Relaxed structures from a DFT study of the Σ17 (223)[1-10] symmetric tilt grain boundary in fcc Ag

They can include metastable forms and reference structures, such as a clean host or a free molecule. Learned potentials proposed many of the starting structures, and made any amorphous part.

One form of the boundary (Ag54), relaxed in r2SCAN:
{"group": "Pnnm", "cell": {"a": 11.968, "b": 27.258, "c": 2.903}, "sites": [["Ag", "2c", 0, 0.5, 0], ["Ag", "4g", 0.0013, 0.4085, 0.5], ["Ag", "4g", 0.002, 0.6823, 0], ["Ag", "4g", 0.0922, 0.7855, 0], ["Ag", "4g", 0.1, 0.0592, 0.5], ["Ag", "4g", 0.1007, 0.9679, 0], ["Ag", "4g", 0.1009, 0.8764, 0.5], ["Ag", "4g", 0.101, 0.1505, 0], ["Ag", "4g", 0.1113, 0.2429, 0.5], ["Ag", "4g", 0.1995, 0.5275, 0.5], ["Ag", "4g", 0.1998, 0.7099, 0.5], ["Ag", "4g", 0.1999, 0.6187, 0], ["Ag", "4g", 0.2, 0.4354, 0], ["Ag", "4g", 0.202, 0.3413, 0.5]]}

One form of the boundary (Ag54), relaxed in r2SCAN:
{"group": "Pnnm", "cell": {"a": 11.968, "b": 27.258, "c": 2.903}, "sites": [["Ag", "2a", 0, 0, 0], ["Ag", "4g", 0.0013, 0.9085, 0.5], ["Ag", "4g", 0.002, 0.1823, 0], ["Ag", "4g", 0.0922, 0.2855, 0], ["Ag", "4g", 0.1, 0.5592, 0.5], ["Ag", "4g", 0.1007, 0.4679, 0], ["Ag", "4g", 0.1009, 0.3764, 0.5], ["Ag", "4g", 0.101, 0.6505, 0], ["Ag", "4g", 0.1113, 0.7429, 0.5], ["Ag", "4g", 0.1995, 0.0275, 0.5], ["Ag", "4g", 0.1998, 0.2099, 0.5], ["Ag", "4g", 0.1998, 0.1187, 0], ["Ag", "4g", 0.2, 0.9353, 0], ["Ag", "4g", 0.2021, 0.8413, 0.5]]}

One form of the boundary (Ag50), relaxed in r2SCAN:
{"group": "Pmmn", "origin": 2, "cell": {"a": 2.903, "b": 24.787, "c": 11.968}, "sites": [["Ag", "2a", 0.25, 0.25, 0.3736], ["Ag", "2b", 0.25, 0.75, 0.4189], ["Ag", "2b", 0.25, 0.75, 0.8332], ["Ag", "4e", 0.25, 0.0505, 0.4737], ["Ag", "4e", 0.25, 0.0997, 0.845], ["Ag", "4e", 0.25, 0.1444, 0.6219], ["Ag", "4e", 0.25, 0.1536, 0.2196], ["Ag", "4e", 0.25, 0.1932, 0.9953], ["Ag", "4e", 0.25, 0.5024, 0.1024], ["Ag", "4e", 0.25, 0.5432, 0.3249], ["Ag", "4e", 0.25, 0.5559, 0.7282], ["Ag", "4e", 0.25, 0.5952, 0.9506], ["Ag", "4e", 0.25, 0.6514, 0.5777], ["Ag", "4e", 0.25, 0.6957, 0.2064]]}

One form of the boundary (Ag56), relaxed in r2SCAN:
{"group": "Pmc2_1", "cell": {"a": 2.903, "b": 11.968, "c": 28.354}, "sites": [["Ag", "2a", 0, 0, 0.0937], ["Ag", "2a", 0, 0.0593, 0.9222], ["Ag", "2a", 0, 0.1161, 0.7492], ["Ag", "2a", 0, 0.1182, 0.3525], ["Ag", "2a", 0, 0.1787, 0.529], ["Ag", "2a", 0, 0.1975, 0.1835], ["Ag", "2a", 0, 0.2345, 0.9944], ["Ag", "2a", 0, 0.2953, 0.8137], ["Ag", "2a", 0, 0.2957, 0.281], ["Ag", "2a", 0, 0.3533, 0.4591], ["Ag", "2a", 0, 0.4053, 0.6352], ["Ag", "2a", 0, 0.4109, 0.0631], ["Ag", "2a", 0, 0.4692, 0.8902], ["Ag", "2a", 0, 0.4837, 0.2221], ["Ag", "2b", 0.5, 0.0107, 0.677], ["Ag", "2b", 0.5, 0.0303, 0.0089], ["Ag", "2b", 0.5, 0.0888, 0.8355], ["Ag", "2b", 0.5, 0.0939, 0.2648], ["Ag", "2b", 0.5, 0.1474, 0.4408], ["Ag", "2b", 0.5, 0.2033, 0.62], ["Ag", "2b", 0.5, 0.204, 0.0856], ["Ag", "2b", 0.5, 0.2648, 0.9046], ["Ag", "2b", 0.5, 0.3074, 0.7175], ["Ag", "2b", 0.5, 0.3222, 0.3711], ["Ag", "2b", 0.5, 0.382, 0.5475], ["Ag", "2b", 0.5, 0.3851, 0.1487], ["Ag", "2b", 0.5, 0.4403, 0.9767], ["Ag", "2b", 0.5, 0.4994, 0.8054]]}

The cleaved cell (Ag56), relaxed in r2SCAN:
56
Lattice="2.9027 0 0 0 11.9682 0 0 0 41.3536" pbc="T T F"
Ag 0.001 11.719 7.022
Ag 1.452 2.176 7.452
Ag 0.001 4.601 7.898
Ag 1.452 7.035 8.358
Ag 0.001 9.482 8.797
Ag 1.452 11.95 9.423
Ag 0.001 2.483 9.936
Ag 1.452 4.947 10.379
Ag 0.001 7.431 10.845
Ag 1.452 9.877 11.365
Ag 0.001 0.379 11.885
Ag 1.452 2.856 12.414
Ag 0.001 5.321 12.829
Ag 1.452 7.788 13.334
Ag 0.001 10.245 13.862
Ag 1.452 0.739 14.355
Ag 0.001 3.213 14.907
Ag 1.452 5.66 15.269
Ag 0.001 8.151 15.841
Ag 1.452 10.578 16.361
Ag 0.001 1.084 16.814
Ag 1.452 3.566 17.471
Ag 0.001 6.007 17.665
Ag 1.452 8.435 18.416
Ag 0.001 10.851 18.844
Ag 1.452 1.391 19.236
Ag 1.452 6.123 20.028
Ag 0.001 3.634 20.229
Ag 1.452 9.675 21.167
Ag 0.001 0.203 21.316
Ag 0.001 7.388 22.076
Ag 1.452 4.876 22.523
Ag 0.001 2.46 22.979
Ag 1.452 0.01 23.679
Ag 0.001 9.537 23.886
Ag 1.452 7.061 24.518
Ag 0.001 4.588 25.006
Ag 1.452 2.151 25.526
Ag 0.001 11.629 26.08
Ag 1.452 9.183 26.443
Ag 0.001 6.713 26.991
Ag 1.452 4.248 27.501
Ag 0.001 1.788 28.026
Ag 1.452 11.29 28.523
Ag 0.001 8.826 28.937
Ag 1.452 6.351 29.466
Ag 0.001 3.879 29.994
Ag 1.452 1.432 30.513
Ag 0.001 10.916 30.973
Ag 1.452 8.452 31.416
Ag 0.001 5.952 31.93
Ag 1.452 3.484 32.56
Ag 0.001 1.035 32.998
Ag 1.452 10.57 33.454
Ag 0.001 8.146 33.9
Ag 1.452 5.721 34.332
